Relaxed structures from a DFT study of La on Zr's site in a stack of orthorhombic Hf0.5Zr0.5O2 between TiN(111) electrodes

They can include metastable forms and reference structures, such as a clean host or a free molecule. Learned potentials proposed many of the starting structures, and made any amorphous part.

A periodic cell (Hf36LaN60O144Ti80Zr35, net moment 1.1 μB), relaxed in r2SCAN:
356
Lattice="15.1531 0 0 0 10.5307 0 -2.4378 1.1262 24.9902" pbc="T T T"
Ti 1.131 2.752 0.033
Ti 4.11 2.842 0.021
Ti 10.191 2.759 0.014
Ti 1.133 8.021 0.034
Ti 4.128 8.107 0.013
Ti 2.701 0.168 0.073
Ti 2.689 5.426 0.066
N 7.211 1.083 1.04
N 10.253 6.291 0.99
N 1.147 1.017 1.133
N 10.288 1.015 1.077
N 13.293 1.045 1.086
N 4.184 1.076 1.119
N 2.631 3.67 1.137
N 5.675 3.716 1.068
N 8.723 3.694 1.051
N 11.76 3.659 1.056
N 14.776 3.661 1.092
N 1.148 6.285 1.134
N 4.175 6.337 1.117
N 7.203 6.342 1.056
N 13.275 6.29 1.064
N 2.636 8.936 1.14
N 8.726 8.935 1.057
N 11.781 8.91 1.086
N 14.791 8.931 1.115
N 5.684 8.975 1.087
Ti 7.213 4.552 2.242
Ti 10.251 4.576 2.229
Ti 8.721 7.181 2.214
Ti 7.212 9.826 2.248
Ti 2.652 1.942 2.333
Ti 5.685 1.948 2.261
Ti 8.716 1.928 2.253
Ti 11.777 1.924 2.26
Ti 14.781 1.91 2.312
Ti 1.152 4.549 2.323
Ti 13.282 4.533 2.265
Ti 4.169 4.572 2.318
Ti 2.652 7.201 2.336
Ti 5.69 7.22 2.258
Ti 11.769 7.186 2.253
Ti 14.781 7.165 2.314
Ti 1.14 9.819 2.323
Ti 4.184 9.835 2.314
Ti 10.25 9.829 2.288
Ti 13.286 9.796 2.283
N 5.691 0.19 3.502
N 8.738 0.173 3.481
N 11.774 0.161 3.513
N 4.167 2.804 3.549
N 7.215 2.813 3.48
N 10.257 2.802 3.488
N 13.275 2.798 3.529
N 8.738 5.445 3.468
N 11.763 5.427 3.495
N 14.783 5.427 3.549
N 5.689 5.454 3.503
N 4.171 8.061 3.548
N 7.218 8.072 3.486
N 10.255 8.056 3.486
N 13.27 8.055 3.533
N 2.654 0.163 3.564
N 14.785 0.167 3.556
N 1.141 2.798 3.57
N 2.655 5.427 3.57
N 1.139 8.061 3.568
Ti 7.23 1.018 4.689
Ti 10.254 1.063 4.725
Ti 5.679 3.68 4.737
Ti 8.756 3.696 4.679
Ti 7.208 6.303 4.698
Ti 10.25 6.339 4.716
Ti 5.696 8.945 4.746
Ti 8.735 8.933 4.692
Ti 1.153 1.036 4.832
Ti 4.166 1.04 4.784
Ti 13.25 1.022 4.784
Ti -0.374 3.681 4.772
Ti 2.677 3.688 4.83
Ti 11.755 3.682 4.759
Ti 1.163 6.301 4.829
Ti 4.165 6.296 4.805
Ti 13.249 6.287 4.77
Ti -0.375 8.947 4.78
Ti 2.674 8.947 4.82
Ti 11.752 8.94 4.773
N 7.23 4.586 5.843
N 5.73 1.933 5.912
N 8.743 1.919 5.886
N 11.766 1.943 5.94
N 10.258 4.542 5.912
N 5.711 7.195 5.941
N 8.732 7.194 5.9
N 11.754 7.208 5.942
N 10.238 9.799 5.902
N 7.213 9.851 5.875
N -0.392 1.918 5.99
N 2.68 1.889 6.015
N 4.204 4.533 6
N 1.146 4.561 6.002
N 13.228 4.583 5.982
N -0.397 7.184 5.979
N 2.67 7.156 6.004
N 1.131 9.823 6
N 4.196 9.806 5.957
N 13.219 9.844 5.985
Ti 7.255 2.887 6.909
Ti 5.777 5.41 7.021
Ti 8.743 5.41 7
Ti 7.238 8.127 6.989
Ti 5.691 10.719 7.011
Ti 8.745 10.653 6.977
Ti 10.269 2.736 7.082
Ti 1.13 2.812 7.133
Ti 13.294 2.861 7.083
Ti -0.422 5.423 7.1
Ti 11.688 5.506 7.068
Ti 10.255 8.018 7.102
Ti 1.114 8.075 7.134
Ti 4.235 8.092 7.117
Ti 13.28 8.123 7.078
Ti -0.451 10.685 7.112
Ti 11.664 10.764 7.076
Ti 4.259 2.776 7.151
Ti 2.7 5.364 7.189
Ti 2.713 10.61 7.179
O 5.94 3.621 8.236
O 7.241 6.348 8.151
O 5.855 9.014 8.159
O 1.234 1.107 8.334
O 8.818 3.738 8.295
O 10.039 0.976 8.372
O -0.529 3.525 8.42
O 10.05 6.279 8.395
O 1.181 6.4 8.356
O -0.556 8.779 8.419
O 8.728 8.835 8.445
O 4.286 0.942 8.492
Zr 10.468 4.518 9.546
La 7.953 1.877 9.641
Zr 2.68 2.264 9.556
Zr 0.731 4.74 9.576
Zr 2.616 7.562 9.576
Zr 10.462 9.765 9.553
Zr 0.7 10.004 9.572
Zr 13.092 1.732 9.827
Zr 13.07 7.026 9.822
Zr 8.015 7.154 9.832
Zr 4.829 9.693 9.811
Zr 4.942 4.433 9.865
O 11.706 3.205 10.687
O 6.613 5.867 10.726
O 6.588 8.438 10.744
O 11.678 8.466 10.705
O 6.522 0.51 10.806
O 11.69 0.577 10.803
O 11.679 5.84 10.82
O 6.504 3.269 10.907
O 1.718 0.736 11.003
O 1.356 3.284 10.97
O -0.84 5.564 11.032
O 9.13 5.803 11.033
O 1.741 5.996 11.033
O 1.289 8.558 11.011
O -0.846 10.817 11.072
O 3.959 2.933 11.173
O 9.191 3.204 11.244
O 9.134 8.378 11.2
O 9.189 10.981 11.189
O 3.935 8.201 11.255
O 14.01 2.817 11.43
O 13.964 8.06 11.473
O 4.329 5.462 11.622
O 4.242 10.776 11.588
Hf 12.87 4.418 12.031
Hf 7.733 4.493 12.038
Hf 12.859 9.693 12.049
Hf 7.714 9.762 12.01
Hf 5.452 1.807 12.106
Hf 10.521 1.847 12.055
Hf 5.465 7.091 12.056
Hf 10.541 7.114 12.063
Hf 0.442 1.805 12.202
Hf 2.673 4.455 12.176
Hf 0.431 7.067 12.214
Hf 2.65 9.716 12.168
O 11.87 0.632 13.312
O 6.849 0.666 13.334
O 11.488 3.281 13.289
O 6.847 5.942 13.305
O 11.873 5.898 13.31
O 11.469 8.544 13.292
O 6.418 8.566 13.3
O 6.438 3.295 13.366
O 1.392 3.182 13.471
O 1.733 5.807 13.504
O 1.379 8.439 13.495
O 1.726 11.081 13.496
O 9.505 1.384 13.836
O 8.806 4.015 13.839
O 9.485 6.621 13.787
O 8.803 9.269 13.82
O -0.645 1.287 13.92
O -1.287 3.977 13.858
O 3.75 3.95 13.93
O -0.646 6.548 13.931
O -1.301 9.249 13.879
O 3.735 9.233 13.946
O 4.48 1.395 13.963
O 4.487 6.668 13.95
Zr 7.808 2.238 14.622
Zr 12.854 2.212 14.617
Zr 10.49 4.847 14.604
Zr 5.429 4.86 14.602
Zr 7.803 7.508 14.594
Zr 12.855 7.483 14.62
Zr 5.414 10.119 14.614
Zr 10.474 10.124 14.603
Zr 2.78 2.181 14.742
Zr 2.791 7.446 14.739
Zr 0.356 4.801 14.758
Zr 0.359 10.066 14.758
O 6.828 0.846 15.909
O 11.854 0.848 15.899
O 6.448 3.494 15.907
O 11.488 3.477 15.883
O 6.836 6.109 15.887
O 11.853 6.116 15.891
O 11.483 8.745 15.879
O 6.449 8.751 15.882
O 1.731 0.858 16.018
O 1.396 3.483 16.032
O 1.733 6.127 16.023
O 1.391 8.75 16.043
O -1.26 2.807 16.407
O 8.841 2.815 16.402
O 4.41 5.429 16.391
O 9.476 5.434 16.395
O -1.265 8.069 16.413
O 8.837 8.078 16.376
O 4.413 10.693 16.409
O 9.466 10.703 16.398
O 3.788 2.807 16.467
O -0.653 5.441 16.497
O 3.792 8.078 16.466
O -0.656 10.707 16.496
Hf 5.469 1.901 17.138
Hf 5.469 7.16 17.121
Hf 10.49 7.167 17.139
Hf 10.49 1.896 17.154
Hf 2.769 4.54 17.229
Hf 7.81 4.526 17.159
Hf 12.83 4.521 17.17
Hf 2.768 9.801 17.234
Hf 7.797 9.797 17.154
Hf 12.826 9.786 17.169
Hf 0.382 1.897 17.263
Hf 0.385 7.165 17.268
O 6.472 3.235 18.439
O 11.477 3.272 18.444
O 11.835 5.902 18.443
O 6.457 8.506 18.44
O 11.475 8.531 18.44
O 1.715 5.821 18.529
O 6.801 5.88 18.451
O 1.716 11.091 18.524
O 6.802 11.145 18.476
O 11.83 11.162 18.454
O 1.406 3.194 18.587
O 1.411 8.458 18.591
O 4.414 1.356 18.825
O 4.41 6.619 18.799
O 9.455 1.387 18.903
O -1.292 3.985 18.912
O 3.793 3.966 18.932
O 9.451 6.635 18.881
O 3.79 9.237 18.945
O -1.292 9.252 18.911
O 8.807 9.268 18.913
O -0.65 1.351 19.011
O 8.806 4 18.955
O -0.649 6.617 19.015
Zr 12.839 2.248 19.722
Zr 5.425 4.863 19.681
Zr 10.459 4.894 19.704
Zr 7.808 7.475 19.714
Zr 12.835 7.517 19.721
Zr 5.41 10.144 19.706
Zr 10.447 10.15 19.713
Zr 2.838 2.17 19.781
Zr 7.807 2.222 19.758
Zr 0.351 4.813 19.792
Zr 2.855 7.429 19.782
Zr 0.352 10.077 19.786
O 6.405 3.547 21.013
O 1.669 11.478 21.043
O 11.39 3.542 21.069
O 4.174 5.77 21.128
O 6.744 6.146 21.108
O 1.676 6.211 21.058
O 11.858 6.173 21.056
O 6.399 8.784 21.074
O 11.416 8.817 21.067
O 6.716 11.425 21.123
O 11.88 11.445 21.077
O 1.389 3.587 21.23
O 1.376 8.847 21.228
O 4.162 11.031 21.16
O 8.894 8.195 21.343
O -1.28 2.976 21.402
O 3.846 3.082 21.423
O 9.383 5.614 21.393
O -1.275 8.24 21.403
O 3.837 8.329 21.432
O 9.403 10.904 21.378
O 8.82 2.917 21.491
O -0.742 5.519 21.486
O -0.731 10.783 21.489
Hf 7.871 9.799 22.124
Hf 0.251 1.934 22.174
Hf 5.312 2.006 22.23
Hf 7.852 4.611 22.178
Hf 2.824 4.724 22.224
Hf 0.243 7.189 22.183
Hf 5.326 7.228 22.22
Hf 2.801 9.954 22.212
Hf 10.467 2.004 22.262
Hf 12.769 4.642 22.282
Hf 10.445 7.252 22.269
Hf 12.784 9.898 22.27
O 12.235 3.037 23.626
O 11.102 5.649 23.584
O 4.648 5.684 23.616
O 12.26 8.308 23.63
O 11.02 10.933 23.608
O 6.382 3.054 23.654
O 1.658 5.744 23.674
O 1.655 11.023 23.661
O 4.789 11.06 23.658
O 0.24 3.055 23.846
O 0.25 8.329 23.848
O 7.811 10.999 23.771
Ti 10.82 3.918 24.915
Ti 4.764 4.01 24.909
Ti 9.353 6.501 24.912
Ti 6.232 6.574 24.92
Ti 12.383 6.566 24.942
Ti 10.881 9.191 24.933
Ti 4.72 9.281 24.907
Ti 9.376 1.203 24.983
Ti 3.247 1.297 24.975
Ti 6.348 1.273 24.983
Ti 12.367 1.295 24.954
Ti 3.261 6.593 24.959
Ti 7.836 9.21 24.981

A periodic cell (Hf36LaN60O144Ti80Zr35, net moment 0.2 μB), relaxed in r2SCAN:
356
Lattice="15.1531 0 0 0 10.5307 0 -2.4378 1.1262 24.9902" pbc="T T T"
Ti 1.135 2.747 0.034
Ti 4.115 2.838 0.022
Ti 10.193 2.755 0.016
Ti 1.137 8.016 0.036
Ti 4.132 8.102 0.015
Ti 2.705 0.163 0.074
Ti 2.694 5.421 0.067
N 7.215 1.078 1.041
N 10.257 6.288 0.992
N 1.151 1.012 1.134
N 10.292 1.01 1.079
N 13.296 1.04 1.087
N 4.188 1.071 1.12
N 2.635 3.665 1.138
N 5.679 3.711 1.069
N 8.726 3.689 1.054
N 11.764 3.653 1.058
N 14.78 3.656 1.093
N 1.152 6.28 1.135
N 4.179 6.332 1.118
N 7.208 6.336 1.057
N 13.278 6.285 1.065
N 2.64 8.931 1.141
N 8.729 8.93 1.058
N 11.785 8.906 1.088
N 14.795 8.926 1.117
N 5.688 8.97 1.088
Ti 7.216 4.546 2.244
Ti 10.255 4.572 2.231
Ti 8.726 7.177 2.214
Ti 7.216 9.82 2.249
Ti 2.656 1.938 2.334
Ti 5.689 1.944 2.261
Ti 8.72 1.923 2.254
Ti 11.78 1.919 2.261
Ti 14.785 1.905 2.314
Ti 1.155 4.543 2.324
Ti 13.286 4.528 2.266
Ti 4.174 4.567 2.319
Ti 2.656 7.197 2.337
Ti 5.693 7.216 2.259
Ti 11.773 7.181 2.254
Ti 14.785 7.161 2.316
Ti 1.144 9.813 2.325
Ti 4.188 9.83 2.316
Ti 10.254 9.823 2.291
Ti 13.289 9.79 2.284
N 5.695 0.185 3.503
N 8.742 0.168 3.482
N 7.218 2.808 3.481
N 10.26 2.797 3.489
N 13.279 2.793 3.53
N 5.693 5.449 3.504
N 8.742 5.44 3.469
N 11.767 5.422 3.497
N 14.786 5.422 3.55
N 4.174 8.056 3.55
N 7.222 8.067 3.487
N 10.258 8.052 3.488
N 13.274 8.05 3.534
N 11.777 10.687 3.514
N 14.789 0.162 3.558
N 1.144 2.793 3.571
N 4.171 2.799 3.55
N 2.659 5.422 3.571
N 1.142 8.056 3.57
N 2.657 10.689 3.566
Ti 7.234 1.013 4.69
Ti 10.258 1.058 4.726
Ti 5.683 3.675 4.739
Ti 8.76 3.691 4.681
Ti 7.213 6.298 4.698
Ti 10.254 6.335 4.717
Ti 5.7 8.94 4.747
Ti 8.739 8.928 4.693
Ti 1.157 1.032 4.833
Ti 4.169 1.035 4.786
Ti 13.253 1.018 4.785
Ti -0.37 3.676 4.773
Ti 2.68 3.684 4.831
Ti 11.759 3.677 4.76
Ti 1.167 6.296 4.83
Ti 4.169 6.291 4.806
Ti 13.252 6.282 4.771
Ti -0.371 8.942 4.781
Ti 2.677 8.942 4.821
Ti 11.756 8.935 4.774
N 7.234 4.581 5.844
N 5.734 1.928 5.914
N 8.746 1.914 5.887
N 11.77 1.938 5.941
N 10.261 4.537 5.912
N 5.715 7.19 5.942
N 8.735 7.189 5.901
N 11.758 7.203 5.943
N 7.216 9.846 5.876
N 10.242 9.794 5.903
N -0.388 1.913 5.992
N 2.684 1.885 6.016
N 4.207 4.529 6.001
N 1.15 4.556 6.002
N 13.232 4.577 5.983
N -0.393 7.179 5.98
N 2.674 7.151 6.006
N 1.135 9.818 6.001
N 4.199 9.801 5.958
N 13.223 9.839 5.986
Ti 7.258 2.882 6.911
Ti 5.781 5.406 7.021
Ti 8.746 5.406 7.001
Ti 7.242 8.122 6.99
Ti 8.748 10.648 6.978
Ti 5.694 10.714 7.012
Ti 10.272 2.731 7.082
Ti 1.133 2.808 7.134
Ti 13.298 2.856 7.084
Ti -0.418 5.417 7.1
Ti 11.692 5.5 7.068
Ti 10.259 8.013 7.103
Ti 1.117 8.071 7.135
Ti 4.239 8.088 7.118
Ti 13.284 8.119 7.078
Ti -0.448 10.68 7.113
Ti 11.667 10.758 7.077
Ti 4.262 2.772 7.153
Ti 2.703 5.359 7.191
Ti 2.718 10.605 7.181
O 5.943 3.619 8.236
O 7.245 6.342 8.153
O 5.859 9.009 8.161
O 1.239 1.102 8.335
O 8.822 3.732 8.296
O 10.043 0.972 8.373
O -0.525 3.52 8.42
O 10.056 6.274 8.395
O 1.185 6.395 8.357
O -0.553 8.772 8.421
O 8.732 8.83 8.446
O 4.288 0.937 8.493
Zr 10.472 4.513 9.547
La 7.955 1.871 9.644
Zr 2.682 2.259 9.557
Zr 0.734 4.736 9.578
Zr 2.618 7.558 9.577
Zr 10.466 9.76 9.554
Zr 0.703 9.999 9.574
Zr 13.093 1.727 9.828
Zr 13.072 7.022 9.823
Zr 8.015 7.149 9.835
Zr 4.83 9.687 9.811
Zr 4.942 4.425 9.866
O 11.707 3.2 10.689
O 6.615 5.862 10.728
O 6.589 8.432 10.745
O 11.679 8.462 10.707
O 6.524 0.503 10.807
O 11.692 0.572 10.806
O 11.682 5.836 10.822
O 6.505 3.263 10.908
O 1.72 0.731 11.005
O 1.356 3.279 10.971
O -0.837 5.559 11.034
O 9.132 5.797 11.034
O 1.742 5.992 11.034
O 1.29 8.553 11.012
O -0.845 10.811 11.074
O 3.96 2.927 11.176
O 9.191 3.197 11.247
O 9.134 8.371 11.203
O 9.191 10.974 11.19
O 3.937 8.195 11.257
O 14.01 2.811 11.431
O 13.965 8.055 11.475
O 4.331 5.455 11.622
O 4.244 10.77 11.589
Hf 12.871 4.414 12.032
Hf 7.735 4.487 12.039
Hf 7.716 9.756 12.012
Hf 5.453 1.801 12.107
Hf 10.522 1.842 12.057
Hf 5.466 7.084 12.058
Hf 10.542 7.109 12.064
Hf 12.861 9.688 12.051
Hf 0.443 1.8 12.203
Hf 2.674 4.45 12.176
Hf 0.432 7.061 12.215
Hf 2.651 9.709 12.168
O 11.871 0.627 13.315
O 6.85 0.66 13.336
O 11.489 3.276 13.291
O 6.848 5.936 13.307
O 11.874 5.892 13.312
O 11.471 8.538 13.293
O 6.42 8.56 13.301
O 6.44 3.289 13.367
O 1.393 3.177 13.472
O 1.734 5.801 13.504
O 1.38 8.434 13.496
O 1.727 11.075 13.497
O 9.506 1.378 13.839
O 8.808 4.009 13.841
O 9.486 6.615 13.789
O 8.804 9.264 13.822
O -0.644 1.282 13.922
O 3.751 3.945 13.931
O -1.286 3.972 13.86
O -0.645 6.542 13.933
O -1.301 9.245 13.881
O 3.736 9.228 13.947
O 4.481 1.389 13.964
O 4.488 6.662 13.951
Zr 7.809 2.232 14.624
Zr 12.855 2.207 14.618
Zr 10.491 4.842 14.606
Zr 5.43 4.854 14.603
Zr 7.804 7.502 14.595
Zr 12.856 7.478 14.621
Zr 5.415 10.113 14.615
Zr 10.475 10.118 14.604
Zr 2.781 2.175 14.743
Zr 2.792 7.44 14.74
Zr 0.357 4.796 14.759
Zr 0.36 10.061 14.758
O 6.829 0.841 15.911
O 11.855 0.843 15.9
O 6.449 3.489 15.909
O 11.489 3.472 15.884
O 6.837 6.104 15.889
O 11.854 6.111 15.893
O 6.45 8.745 15.884
O 11.484 8.74 15.881
O 1.732 0.853 16.019
O 1.397 3.478 16.033
O 1.733 6.121 16.023
O 1.392 8.745 16.044
O -1.259 2.802 16.409
O 8.842 2.81 16.404
O 4.411 5.424 16.392
O 9.477 5.429 16.397
O -1.265 8.063 16.415
O 8.838 8.073 16.378
O 4.414 10.688 16.41
O 9.467 10.698 16.401
O 3.789 2.803 16.467
O -0.653 5.436 16.497
O 3.793 8.073 16.466
O -0.655 10.702 16.497
Hf 5.47 1.895 17.139
Hf 5.47 7.155 17.123
Hf 10.49 7.161 17.141
Hf 10.491 1.891 17.155
Hf 2.77 4.535 17.23
Hf 7.81 4.521 17.161
Hf 12.831 4.516 17.171
Hf 2.769 9.796 17.235
Hf 7.798 9.792 17.156
Hf 12.827 9.781 17.171
Hf 0.383 1.892 17.265
Hf 0.385 7.16 17.269
O 6.473 3.229 18.441
O 11.477 3.268 18.446
O 11.836 5.897 18.444
O 6.457 8.501 18.442
O 11.476 8.526 18.442
O 1.716 5.816 18.53
O 6.802 5.874 18.453
O 1.717 11.086 18.525
O 6.803 11.139 18.477
O 11.831 11.157 18.455
O 1.407 3.189 18.588
O 1.411 8.453 18.592
O 4.415 1.351 18.826
O 4.41 6.614 18.8
O 9.456 1.382 18.905
O -1.291 3.98 18.913
O 3.794 3.961 18.933
O 9.451 6.63 18.883
O -1.291 9.247 18.913
O 3.791 9.231 18.946
O 8.807 9.263 18.916
O -0.65 1.346 19.011
O 8.806 3.995 18.957
O -0.648 6.613 19.016
Zr 12.84 2.244 19.724
Zr 5.425 4.858 19.684
Zr 10.46 4.889 19.706
Zr 7.808 7.469 19.716
Zr 12.836 7.512 19.722
Zr 5.411 10.139 19.707
Zr 10.448 10.145 19.715
Zr 2.839 2.164 19.782
Zr 7.808 2.217 19.759
Zr 0.351 4.808 19.793
Zr 2.855 7.424 19.783
Zr 0.353 10.072 19.788
O 6.407 3.542 21.014
O 1.67 11.473 21.044
O 11.391 3.537 21.071
O 4.174 5.766 21.13
O 6.745 6.141 21.113
O 1.676 6.206 21.058
O 11.858 6.168 21.058
O 6.399 8.779 21.075
O 11.417 8.811 21.069
O 6.717 11.421 21.125
O 11.88 11.439 21.077
O 1.39 3.582 21.231
O 1.377 8.843 21.229
O 4.162 11.027 21.161
O 8.893 8.189 21.346
O -1.279 2.971 21.403
O 3.848 3.078 21.423
O 9.384 5.609 21.396
O -1.275 8.235 21.404
O 3.838 8.325 21.432
O 9.405 10.898 21.38
O 8.822 2.912 21.493
O -0.742 5.514 21.488
O -0.731 10.778 21.49
Hf 7.872 9.794 22.126
Hf 0.252 1.929 22.175
Hf 5.314 2.002 22.231
Hf 7.853 4.603 22.18
Hf 2.824 4.719 22.224
Hf 0.244 7.185 22.184
Hf 5.325 7.225 22.223
Hf 2.802 9.95 22.214
Hf 10.469 1.998 22.263
Hf 12.77 4.637 22.283
Hf 10.446 7.248 22.271
Hf 12.784 9.893 22.272
O 12.238 3.032 23.627
O 11.103 5.644 23.586
O 4.657 5.68 23.616
O 12.264 8.303 23.632
O 11.024 10.927 23.609
O 6.385 3.05 23.655
O 1.661 5.739 23.675
O 1.658 11.018 23.662
O 4.792 11.056 23.659
O 0.242 3.05 23.848
O 0.253 8.323 23.85
O 7.815 10.995 23.772
Ti 10.824 3.915 24.917
Ti 4.769 4.007 24.909
Ti 9.355 6.495 24.913
Ti 6.238 6.568 24.92
Ti 12.387 6.561 24.944
Ti 10.883 9.185 24.934
Ti 4.724 9.275 24.907
Ti 9.379 1.198 24.984
Ti 3.252 1.291 24.977
Ti 6.353 1.267 24.985
Ti 12.37 1.29 24.955
Ti 3.264 6.586 24.96
Ti 7.839 9.206 24.984
